Relaxed structures from a DFT study of a free-standing (101) film of 12 cation layers cut from polar orthorhombic (Pca21) HfO2; polar axis c, bare

They can include metastable forms, forms that only their symmetry keeps from distorting, and reference structures, such as a clean host or a free molecule. Many lattices were held, and may come from another functional. Learned potentials proposed many of the starting structures, and made any amorphous part.

A film (24 Hf and 48 O atoms), relaxed in r2SCAN+rVV10:
72
Lattice="5.0147 0 0 0 7.2581 0 0 0 35.2" pbc="T T F"
O 4.568 2.879 6.991
O 2.346 5.71 7.144
O 2.092 2.057 7.197
Hf 1.324 0.191 7.471
Hf 1.027 4.047 7.53
O 4.951 5.886 7.56
Hf 3.613 2.2 8.658
O 0.209 0.972 8.944
O 2.611 0.205 9.006
O 2.429 3.921 9.004
Hf 3.61 5.624 9.06
O 4.945 3.882 9.347
O 4.694 6.363 10.641
O 2.718 2.07 10.668
Hf 1.288 0.351 10.797
O 2.314 5.606 10.839
Hf 1.393 3.697 10.972
O 0.297 2.019 11.485
O 2.358 0.243 12.528
O 0.305 4.536 12.498
Hf 3.686 5.722 12.52
O 2.681 3.704 12.65
Hf 3.692 1.853 12.768
O 4.787 0.085 13.216
O 4.722 2.662 14.337
O 2.686 5.625 14.309
Hf 1.342 3.85 14.371
O 2.36 1.825 14.487
Hf 1.336 7.233 14.609
O 0.286 5.472 15.117
O 2.352 3.754 16.139
O 0.297 0.779 16.164
Hf 3.675 1.969 16.202
O 2.665 7.191 16.318
Hf 3.702 5.355 16.441
O 4.741 3.583 16.959
Hf 1.351 0.087 18.038
O 2.66 1.871 17.963
O 4.727 6.154 18.004
O 2.358 5.305 18.155
Hf 1.32 3.47 18.284
O 0.281 1.696 18.801
O 2.371 7.251 19.796
O 0.301 4.266 19.856
Hf 3.674 5.454 19.863
O 2.673 3.411 19.996
Hf 3.719 1.583 20.144
O 4.755 7.051 20.63
O 2.658 5.378 21.619
O 4.751 2.36 21.713
Hf 1.364 3.568 21.711
O 2.377 1.509 21.848
Hf 1.325 6.962 21.951
O 0.298 5.166 22.519
O 2.477 3.474 23.378
O 0.266 0.459 23.527
Hf 3.683 1.721 23.598
O 2.666 6.884 23.683
Hf 3.706 5.042 23.807
O 4.779 3.3 24.407
O 2.578 1.581 25.34
Hf 1.303 7.006 25.317
O 2.258 4.964 25.495
O 4.611 5.884 25.483
Hf 1.228 3.211 25.976
O 0.173 1.343 26.169
O 2.205 6.967 27.073
Hf 3.646 5.254 27.222
Hf 3.548 1.206 27.27
O 0.157 4.011 27.37
O 2.709 3.074 27.496
O 4.33 6.828 28.209

A film (24 Hf and 48 O atoms), relaxed in r2SCAN+rVV10:
72
Lattice="5.0147 0 0 0 7.2581 0 0 0 34.7" pbc="T T F"
O 1.826 5.911 6.984
O 4.385 2.914 7.25
O 1.804 2.095 7.724
Hf 0.85 4.177 7.719
Hf 0.939 0.209 7.792
O 4.591 5.797 7.852
Hf 3.429 2.418 8.932
O 4.484 0.681 9.203
O 2.294 4.302 9.173
O 2.008 0.008 9.467
Hf 3.583 5.909 9.544
O 4.858 3.841 9.618
O 2.679 2.517 10.976
O 4.941 5.964 11.051
Hf 1.189 3.913 11.223
Hf 1.25 0.283 11.407
O 2.432 5.572 11.388
O 0.292 2.01 11.729
O 2.967 0.459 12.474
Hf 3.668 2.296 12.95
O 4.98 4.12 13.016
Hf 3.734 5.781 12.962
O 2.454 3.921 13.239
O 0.46 6.952 13.262
O 4.914 1.998 14.632
O 2.926 6.323 14.732
O 2.412 1.825 14.803
Hf 1.177 3.67 14.88
Hf 1.162 0.178 15.085
O 0.414 5.456 15.499
O 2.959 3.973 16
Hf 3.671 2.038 16.489
Hf 3.659 5.769 16.637
O 4.916 0.343 16.769
O 0.476 3.08 16.833
O 2.415 0.226 16.901
O 2.987 2.588 18.321
O 4.93 5.431 18.288
O 2.418 5.311 18.406
Hf 1.163 7.144 18.562
Hf 1.159 3.635 18.665
O 0.482 1.691 19.181
O 2.997 0.188 19.603
Hf 3.674 5.497 20.117
Hf 3.663 2 20.233
O 4.922 3.818 20.392
O 2.414 3.712 20.505
O 0.483 6.552 20.479
O 4.925 1.641 21.904
O 2.978 6.072 21.941
O 2.414 1.529 21.996
Hf 1.159 3.365 22.184
Hf 1.156 7.113 22.324
O 0.471 5.169 22.801
O 2.984 3.662 23.228
Hf 3.685 1.694 23.676
Hf 3.643 5.494 23.836
O 4.913 0.029 24.028
O 0.471 2.775 24.099
O 2.41 7.202 24.148
O 2.939 2.229 25.512
O 4.89 5.107 25.508
O 2.403 5.056 25.613
Hf 1.135 6.823 25.94
Hf 1.16 3.369 25.97
O 0.437 1.408 26.403
Hf 3.73 5.155 27.244
O 2.842 7.166 27.158
Hf 3.649 1.817 27.276
O 4.882 3.492 27.536
O 2.458 3.405 27.716
O 0.297 6.255 27.693

A film (24 Hf and 48 O atoms), relaxed in r2SCAN+rVV10:
72
Lattice="5.0147 0 0 0 7.2581 0 0 0 36.8" pbc="T T F"
O 1.798 6.309 7.02
O 0.231 2.842 7.782
O 2.694 1.848 7.863
Hf 1.154 0.631 8.027
Hf 1.075 4.693 8.028
O 4.759 6.182 8.268
O 2.751 4.541 9.054
Hf 3.739 2.678 9.26
O 2.15 7.231 9.731
O 4.809 0.967 9.796
O 0.098 4.274 10.038
Hf 3.854 6.123 10.014
O 2.296 2.567 10.852
Hf 1.291 0.795 11.418
O 2.711 5.406 11.698
O 0.114 6.332 11.688
Hf 1.179 4.077 11.796
O 0.112 2.252 12.201
O 2.752 0.636 12.821
Hf 3.723 6.02 13.367
O 5.007 4.421 13.55
O 2.412 3.54 13.573
Hf 3.866 2.127 13.778
O 4.889 0.251 14.179
O 2.312 5.96 14.813
Hf 1.338 4.065 15.248
O 2.568 1.633 15.504
O 5.01 2.516 15.495
Hf 1.157 0.158 15.733
O 0.156 5.521 16.123
O 2.697 4.006 16.748
Hf 3.662 2.113 17.199
O 0.009 0.573 17.423
O 2.466 6.971 17.452
Hf 3.855 5.459 17.654
O 4.819 3.564 18.101
O 2.31 2.054 18.697
Hf 1.345 0.16 19.146
O 2.52 5.04 19.377
O 4.976 5.902 19.35
Hf 1.154 3.506 19.602
O 0.187 1.612 20.051
O 2.664 0.096 20.675
Hf 3.662 5.46 21.068
O 2.499 3.1 21.307
O 0.056 3.981 21.296
Hf 3.844 1.554 21.552
O 4.817 6.916 21.987
O 2.378 5.366 22.622
Hf 1.354 3.491 23.022
O 2.496 1.194 23.249
O 4.915 2.078 23.229
Hf 1.212 6.855 23.435
O 0.24 4.982 23.98
O 2.615 3.364 24.598
Hf 3.68 1.538 25.005
O 0.2 0.212 25.103
O 2.618 6.545 25.115
Hf 3.792 4.821 25.383
O 4.796 3.049 25.951
O 2.601 1.343 26.764
Hf 1.341 6.753 26.787
O 2.296 4.651 27.003
O 4.653 5.643 27.069
Hf 1.227 2.94 27.542
O 0.24 1.077 27.748
O 2.248 6.693 28.533
Hf 3.578 0.925 28.773
Hf 3.656 4.987 28.774
O 0.181 3.769 28.939
O 2.732 2.775 29.02
O 4.301 6.566 29.78
